Relaxed crystal structures

CuS2 (Pa-3), relaxed in r2SCAN+rVV10:
{"group": "Pa-3", "cell": {"a": 5.757}, "sites": [["Cu", "4a", 0, 0, 0], ["S", "8c", 0.3986, 0.3986, 0.3986]]}

Cu3ZnS8 (R-3), relaxed in r2SCAN+rVV10:
{"group": "R-3", "cell": {"a": 8.2, "c": 10.05}, "sites": [["Zn", "3a", 0, 0, 0], ["Cu", "9e", 0.5, 0, 0], ["S", "6c", 0, 0, 0.3993], ["S", "18f", 0.2411, -0.0298, -0.1369]]}

Cu3HgS8 (R-3), relaxed in r2SCAN+rVV10:
{"group": "R-3", "cell": {"a": 8.347, "c": 10.247}, "sites": [["Hg", "3a", 0, 0, 0], ["Cu", "9e", 0.5, 0, 0], ["S", "6c", 0, 0, 0.4005], ["S", "18f", 0.2521, -0.031, -0.1437]]}

CuS2 (C2/m), relaxed in r2SCAN+rVV10:
{"group": "C2/m", "cell": {"a": 17.888, "b": 3.542, "c": 4.704, "beta": 97.62}, "sites": [["Cu", "2a", 0, 0, 0], ["Cu", "4i", 0.6612, 0, 0.5914], ["S", "4i", 0.5337, 0, 0.3429], ["S", "4i", 0.1327, 0, 0.8961], ["S", "4i", 0.1978, 0, 0.2822]]}
